Relaxed point defects in Ni2Si3 (P63/mmc)

Each is one defect in a periodic cell, named by the atoms that it adds and removes. Nearby atoms may have rearranged, and its site needn't be the most stable one. Unless it was free, the lattice is the bulk crystal's, which may come from another functional.

One interstitial He atom (HeNi28Si42), relaxed in r2SCAN with the lattice free:
71
Lattice="7.334 6.3514 0 1.8335 -9.5272 0 0 0 -11.061" pbc="T T T"
Si 1.836 -5.293 -10.371
Si 5.502 -5.294 -10.371
Si 3.669 -2.119 -10.371
Si 7.337 -2.117 -10.371
Si 1.836 1.057 -10.371
Si 5.502 1.058 -10.374
Si 7.335 4.234 -10.371
Ni 1.837 -7.41 -9.503
Ni 3.669 -4.235 -9.501
Ni 7.334 -4.234 -9.503
Ni 1.835 -1.061 -9.503
Ni 5.502 -1.058 -9.505
Ni 3.67 2.116 -9.505
Ni 7.335 2.115 -9.505
Si 3.672 -6.353 -8.32
Si 1.834 -3.179 -8.32
Si 5.501 -3.174 -8.32
Si 0.002 -0.001 -8.332
Si 3.661 0.004 -8.324
Si 7.335 -0.01 -8.324
Si 5.51 3.179 -8.324
Ni 1.841 -7.399 -7.134
Ni 3.669 -4.235 -7.139
Ni 7.323 -4.236 -7.134
Ni 1.843 -1.07 -7.134
Ni 5.481 -1.048 -7.145
Ni 3.689 2.129 -7.145
Ni 7.337 2.092 -7.145
Si 1.839 -5.286 -6.268
Si 5.493 -5.295 -6.268
Si 3.674 -2.125 -6.268
Si 7.294 -2.088 -6.283
Si 1.882 1.079 -6.283
Si 5.502 1.058 -6.267
Si 7.331 4.182 -6.283
He 0.002 -0.001 -5.554
Si 1.84 -7.36 -4.826
Si 7.289 -4.256 -4.826
Si 3.669 -4.235 -4.842
Si 1.877 -1.089 -4.826
Si 5.497 -1.052 -4.841
Si 3.678 2.117 -4.841
Si 7.332 2.108 -4.841
Ni 1.834 -5.269 -3.964
Ni 5.482 -5.307 -3.964
Ni 3.69 -2.129 -3.964
Ni 7.329 -2.108 -3.974
Ni 1.848 1.059 -3.974
Ni 5.502 1.058 -3.97
Ni 7.331 4.222 -3.974
Si 3.661 -6.356 -2.785
Si 1.836 -3.168 -2.785
Si 5.51 -3.181 -2.785
Si 0.002 -0.001 -2.777
Si 3.67 -0.004 -2.789
Si 7.338 0.002 -2.789
Si 5.499 3.175 -2.789
Ni 1.836 -5.292 -1.603
Ni 5.501 -5.294 -1.603
Ni 3.67 -2.119 -1.603
Ni 7.336 -2.116 -1.606
Ni 1.837 1.057 -1.606
Ni 5.502 1.058 -1.608
Ni 7.334 4.233 -1.606
Si 1.837 -7.411 -0.738
Si 3.669 -4.235 -0.734
Si 7.335 -4.234 -0.738
Si 1.835 -1.06 -0.738
Si 5.502 -1.059 -0.738
Si 3.67 2.117 -0.738
Si 7.336 2.116 -0.738

One interstitial H atom (HNi28Si42), relaxed in r2SCAN with the lattice free:
71
Lattice="-7.3171 -6.3572 0 -9.1511 3.1841 0 0 0 -11.0767" pbc="T T T"
Si -9.153 -5.303 -10.406
Si -14.636 -2.114 -10.378
Si -10.97 -2.113 -10.37
Si -7.316 -2.084 -10.376
Si -3.664 -2.134 -10.373
Si -9.142 1.069 -10.393
Si -5.463 1.06 -10.371
Ni -10.952 -4.23 -9.496
Ni -7.319 -4.178 -9.528
Ni -12.806 -1.065 -9.497
Ni -5.476 -1.053 -9.499
Ni -1.84 -1.073 -9.508
Ni -9.148 -1.026 -9.501
Ni -7.291 2.118 -9.507
H -7.775 -5.108 -8.313
Si -12.788 -3.177 -8.313
Si -5.47 -3.159 -8.313
Si -9.173 -3.098 -8.313
Si -10.995 -0.002 -8.313
Si -7.295 -0.006 -8.313
Si -3.649 0.011 -8.313
Si -9.123 2.845 -8.313
Ni -10.952 -4.23 -7.129
Ni -7.319 -4.178 -7.098
Ni -12.806 -1.065 -7.129
Ni -5.476 -1.053 -7.127
Ni -1.84 -1.073 -7.118
Ni -9.148 -1.026 -7.125
Ni -7.291 2.118 -7.119
Si -10.97 -2.113 -6.256
Si -7.316 -2.084 -6.25
Si -3.664 -2.134 -6.252
Si -5.463 1.06 -6.255
Si -9.153 -5.303 -6.22
Si -14.636 -2.114 -6.248
Si -9.142 1.069 -6.233
Si -10.968 -4.227 -4.826
Si -7.316 -4.236 -4.811
Si -12.805 -1.059 -4.831
Si -5.48 -1.053 -4.826
Si -1.832 -1.064 -4.819
Si -9.147 -1.049 -4.822
Si -7.303 2.124 -4.821
Ni -14.634 -2.116 -3.957
Ni -10.973 -2.113 -3.958
Ni -7.316 -2.114 -3.96
Ni -3.659 -2.128 -3.957
Ni -9.142 1.071 -3.955
Ni -5.478 1.062 -3.958
Ni -9.147 -5.303 -3.949
Si -16.464 -3.172 -2.775
Si -12.804 -3.177 -2.775
Si -9.147 -3.18 -2.775
Si -5.489 -3.183 -2.775
Si -10.975 0.002 -2.775
Si -7.31 0.003 -2.775
Si -3.659 -0.012 -2.775
Ni -9.147 -5.303 -1.6
Ni -14.634 -2.116 -1.592
Ni -10.973 -2.113 -1.591
Ni -7.316 -2.114 -1.589
Ni -3.659 -2.128 -1.592
Ni -9.142 1.071 -1.594
Ni -5.478 1.062 -1.591
Si -10.968 -4.227 -0.723
Si -7.316 -4.236 -0.738
Si -12.805 -1.059 -0.718
Si -5.48 -1.053 -0.723
Si -1.832 -1.064 -0.73
Si -9.147 -1.049 -0.727
Si -7.303 2.124 -0.728

One interstitial N atom (NNi28Si42), relaxed in r2SCAN with the lattice free:
71
Lattice="7.3057 6.2891 0.0311 1.882 -9.4979 -0.0201 -0.0233 -0.0284 -11.1794" pbc="T T T"
Si 5.488 -5.351 -10.483
Si 1.841 -5.241 -10.465
Si 3.7 -2.146 -10.465
Si 5.543 1.015 -10.466
Si 7.32 4.24 -10.491
Si 7.321 -2.209 -10.44
Si 1.869 1.03 -9.923
Ni 1.838 -7.383 -9.57
Ni 3.698 -4.256 -9.581
Ni 7.342 -4.307 -9.579
Ni 5.52 -1.092 -9.593
Ni 7.33 2.125 -9.584
Ni 1.826 -1.188 -9.501
Ni 3.791 2.134 -9.463
Si 3.741 -6.344 -8.364
Si 5.533 -3.208 -8.386
Si 3.695 -0.044 -8.377
Si 7.331 -0.039 -8.362
Si 1.886 -3.23 -8.297
Si 7.29 6.243 -8.329
Si 5.551 3.132 -8.24
Ni 1.866 -7.405 -7.199
Ni 3.717 -4.268 -7.189
Ni 7.357 -4.259 -7.181
Ni 1.854 -1.085 -7.153
Ni 5.485 -1.095 -7.205
Ni 7.357 2.033 -7.19
Ni 3.675 2.072 -7.129
Si 1.869 -5.3 -6.325
Si 5.527 -5.322 -6.301
Si 3.674 -2.17 -6.314
Si 7.309 -2.141 -6.329
Si 1.827 1.035 -6.3
Si 5.513 1.018 -6.309
Si 7.31 4.145 -6.315
Si 1.865 -7.421 -4.895
Si 3.698 -4.291 -4.871
Si 7.348 -4.277 -4.891
Si 1.847 -1.102 -4.866
Si 5.47 -1.084 -4.891
Si 7.361 2.033 -4.888
Si 3.692 2.075 -4.843
Ni 1.851 -5.314 -4.011
Ni 5.538 -5.311 -3.985
Ni 3.682 -2.191 -4.016
Ni 7.26 -2.155 -4.031
Ni 1.864 1.023 -4.04
Ni 5.546 1.016 -4.009
Ni 7.294 4.113 -4.018
Si 9.057 -3.279 -3.209
Si 3.718 -0.069 -3.019
Si 3.652 -6.391 -2.876
Si 1.842 -3.163 -2.861
Si 5.507 -3.235 -2.75
Si 7.327 -0.056 -2.78
Si 5.503 3.145 -2.794
Ni 1.16 0.983 -1.808
Ni 5.478 -5.428 -1.597
Ni 1.857 -5.221 -1.618
Ni 7.401 -2.189 -1.611
Ni 3.714 -2.086 -1.617
Ni 5.509 1.046 -1.618
Ni 7.406 4.356 -1.603
Si 1.715 -7.252 -0.651
Si 7.325 -4.303 -0.729
Si 3.715 -4.22 -0.726
Si 5.57 -1.071 -0.735
Si 7.345 2.176 -0.74
Si 2.011 -0.944 -0.65
Si 3.718 1.989 -0.627
N 2.373 0.841 -0.407

One interstitial O atom (Ni28OSi42), relaxed in r2SCAN with the lattice free:
71
Lattice="-7.3107 -6.3854 0.0211 -9.1348 3.1887 -0.0112 -0.0005 0.0374 -11.1228" pbc="T T T"
Si -7.307 -1.841 -10.555
O -7.319 -4.703 -10.512
Si -9.024 -5.333 -10.405
Si -14.746 -2.142 -10.428
Si -11.025 -2.095 -10.391
Si -3.632 -2.102 -10.392
Si -9.123 1.093 -10.427
Si -5.437 1.139 -10.385
Ni -12.941 -1.061 -9.556
Ni -9.2 -1.004 -9.561
Ni -10.819 -4.235 -9.524
Ni -5.434 -0.978 -9.542
Ni -1.782 -1.007 -9.516
Ni -7.328 2.193 -9.528
Ni -7.312 -2.175 -8.405
Si -10.998 0.007 -8.397
Si -7.319 0.123 -8.361
Si -12.753 -3.202 -8.341
Si -3.649 -0.005 -8.284
Si -9.241 -3.259 -8.172
Si -5.382 -3.269 -8.188
Si -9.137 3.095 -8.121
Ni -7.316 -4.323 -7.169
Ni -11.009 -4.293 -7.11
Ni -12.727 -1.098 -7.146
Ni -9.153 -1.052 -7.134
Ni -5.476 -1.08 -7.12
Ni -1.86 -1.128 -7.125
Ni -7.259 2.092 -7.126
Si -9.149 -5.356 -6.291
Si -10.931 -2.172 -6.269
Si -3.677 -2.172 -6.268
Si -14.602 -2.146 -6.305
Si -9.126 1.06 -6.287
Si -7.318 -2.169 -6.151
Si -5.478 1.013 -6.244
Si -7.312 -4.289 -4.858
Si -10.972 -4.275 -4.814
Si -12.775 -1.087 -4.849
Si -9.149 -1.057 -4.828
Si -5.474 -1.08 -4.81
Si -1.836 -1.088 -4.84
Si -7.291 2.121 -4.836
Ni -9.136 -5.353 -3.985
Ni -3.647 -2.162 -3.967
Ni -14.613 -2.137 -4
Ni -10.96 -2.142 -3.967
Ni -5.48 1.034 -3.957
Ni -9.131 1.056 -3.982
Ni -7.322 -2.152 -3.933
Si -12.778 -3.226 -2.838
Si -9.172 -3.215 -2.795
Si -5.444 -3.217 -2.794
Si -10.953 -0.026 -2.793
Si -7.303 -0.001 -2.792
Si -3.665 -0.045 -2.833
Si -9.136 3.166 -2.817
Ni -9.198 -5.352 -1.616
Ni -14.571 -2.17 -1.632
Ni -10.988 -2.149 -1.59
Ni -7.298 -2.122 -1.584
Ni -3.633 -2.146 -1.586
Ni -9.133 1.075 -1.607
Ni -5.454 1.085 -1.587
Si -7.315 -4.288 -1.103
Si -9.204 -1.042 -0.762
Si -10.935 -4.243 -0.692
Si -12.818 -1.065 -0.724
Si -1.818 -1.067 -0.707
Si -5.414 -1.018 -0.74
Si -7.294 2.117 -0.725

One interstitial F atom (FNi28Si42), relaxed in r2SCAN with the lattice free:
71
Lattice="9.198 -3.1748 0.0028 1.8317 -9.5472 0.0131 0.0021 0.0154 -11.1422" pbc="T T T"
Si 9.193 -11.68 -10.381
Si 7.399 -8.456 -10.38
Si 5.545 -5.308 -10.413
Si 9.197 -5.264 -10.395
Si 1.872 -5.233 -10.381
Si 3.727 -2.142 -10.388
Si 3.819 -8.506 -10.229
Ni 1.895 -7.417 -9.57
Ni 7.381 -10.586 -9.518
Ni 9.225 -7.384 -9.526
Ni 3.732 -4.25 -9.505
Ni 7.369 -4.219 -9.528
Ni 1.87 -1.114 -9.483
Ni 5.618 -7.374 -9.441
Si 1.851 -9.527 -8.344
Si 5.529 -9.507 -8.323
Si 9.22 -9.525 -8.349
Si 3.708 -6.352 -8.29
Si 7.412 -6.324 -8.278
Si 1.874 -3.203 -8.292
Si 5.539 -3.151 -8.304
Ni 1.842 -7.417 -7.165
Ni 9.234 -7.422 -7.154
Ni 7.391 -4.193 -7.158
Ni 1.863 -1.044 -7.172
Ni 7.355 -10.559 -7.145
Ni 5.554 -7.378 -7.1
Ni 3.717 -4.231 -7.124
Si 9.186 -11.615 -6.285
Si 3.704 -8.442 -6.296
Si 7.392 -8.444 -6.271
Si 1.871 -5.3 -6.289
Si 5.569 -5.257 -6.279
Si 9.212 -5.296 -6.313
Si 3.715 -2.108 -6.299
Si 1.866 -1.028 -4.973
Si 9.246 -7.408 -4.864
Si 7.42 -4.176 -4.863
Si 7.333 -10.545 -4.837
Si 1.859 -7.43 -4.846
Si 5.563 -7.375 -4.809
Si 3.702 -4.23 -4.825
Ni 9.163 -11.579 -3.979
Ni 3.723 -8.428 -4.01
Ni 7.423 -8.423 -3.966
Ni 1.847 -5.322 -3.974
Ni 9.208 -5.316 -4.01
Ni 5.616 -5.208 -3.991
Ni 3.712 -2.111 -3.987
Si 3.786 -6.254 -3.096
Si 9.015 -3.197 -3.008
Si 5.634 -9.449 -2.898
Si 1.85 -3.248 -2.886
Si 7.379 -6.325 -2.781
Si 5.497 -3.19 -2.752
Si 9.197 -9.513 -2.722
Ni 1.839 -0.973 -2.731
Ni 9.113 -11.686 -1.574
Ni 7.299 -8.479 -1.56
Ni 5.442 -5.41 -1.581
Ni 1.766 -5.153 -1.564
Ni 9.154 -5.235 -1.562
Ni 3.7 -2.139 -1.559
F 2.817 -7.879 -1.38
Si 7.325 -10.593 -0.671
Si 9.131 -7.352 -0.691
Si 1.521 -7.217 -0.655
Si 3.683 -4.253 -0.681
Si 7.295 -4.252 -0.712
Si 5.494 -7.493 -0.591
Si 1.893 -1.026 -0.536

One interstitial C atom (CNi28Si42), relaxed in r2SCAN with the lattice free:
71
Lattice="9.1631 -3.1273 0.0002 1.7964 -9.4858 -0.0004 -0.0004 -0.0005 -11.0982" pbc="T T T"
Si 9.11 -11.548 -10.383
Si 3.668 -8.406 -10.376
Si 7.319 -8.405 -10.391
Si 1.829 -5.262 -10.407
Si 9.158 -5.26 -10.384
Si 5.481 -5.24 -10.405
Si 3.663 -2.103 -10.402
Ni 7.271 -10.515 -9.512
Ni 1.8 -7.377 -9.536
Ni 9.159 -7.367 -9.51
Ni 5.494 -7.342 -9.515
Ni 3.647 -4.208 -9.522
Ni 7.316 -4.191 -9.544
Ni 1.828 -1.05 -9.535
Si 9.144 -3.136 -8.384
Si 5.434 -9.454 -8.326
Si 9.122 -9.493 -8.322
Si 3.64 -6.327 -8.329
Si 7.346 -6.293 -8.338
Si 1.807 -3.156 -8.32
Si 5.479 -3.143 -8.334
Ni 7.253 -10.508 -7.155
Ni 1.818 -7.409 -7.155
Ni 9.154 -7.391 -7.154
Ni 5.532 -7.327 -7.166
Ni 3.641 -4.201 -7.158
Ni 7.325 -4.177 -7.17
Ni 1.8 -1.032 -7.156
Si 9.087 -11.538 -6.338
Si 3.726 -8.378 -6.343
Si 7.326 -8.412 -6.263
Si 1.831 -5.286 -6.291
Si 9.146 -5.287 -6.341
Si 5.475 -5.227 -6.294
Si 3.642 -2.091 -6.289
Si 1.824 -7.478 -4.896
Si 5.527 -7.323 -4.857
Si 7.319 -4.191 -4.915
Si 1.748 -0.983 -4.898
Si 7.27 -10.528 -4.838
Si 9.17 -7.364 -4.842
Si 3.631 -4.197 -4.843
C 1.909 -9.423 -4.063
Ni 9.112 -11.583 -4.013
Ni 3.744 -8.364 -3.994
Ni 7.333 -8.409 -3.97
Ni 1.83 -5.343 -3.993
Ni 5.497 -5.21 -3.987
Ni 9.136 -5.247 -4.015
Ni 3.592 -2.059 -3.993
Si 5.494 -9.462 -2.763
Si 9.159 -9.461 -2.786
Si 3.675 -6.301 -2.769
Si 7.32 -6.285 -2.793
Si 1.818 -3.167 -2.819
Si 5.491 -3.117 -2.796
Si 1.807 -9.48 -2.252
Ni 9.086 -11.53 -1.574
Ni 3.697 -8.389 -1.559
Ni 7.318 -8.404 -1.6
Ni 1.827 -5.259 -1.612
Ni 9.158 -5.291 -1.576
Ni 5.487 -5.24 -1.61
Ni 3.664 -2.104 -1.61
Si 7.26 -10.504 -0.713
Si 1.808 -7.36 -0.733
Si 9.15 -7.383 -0.71
Si 5.51 -7.339 -0.709
Si 3.65 -4.207 -0.731
Si 7.308 -4.192 -0.74
Si 1.841 -1.058 -0.733
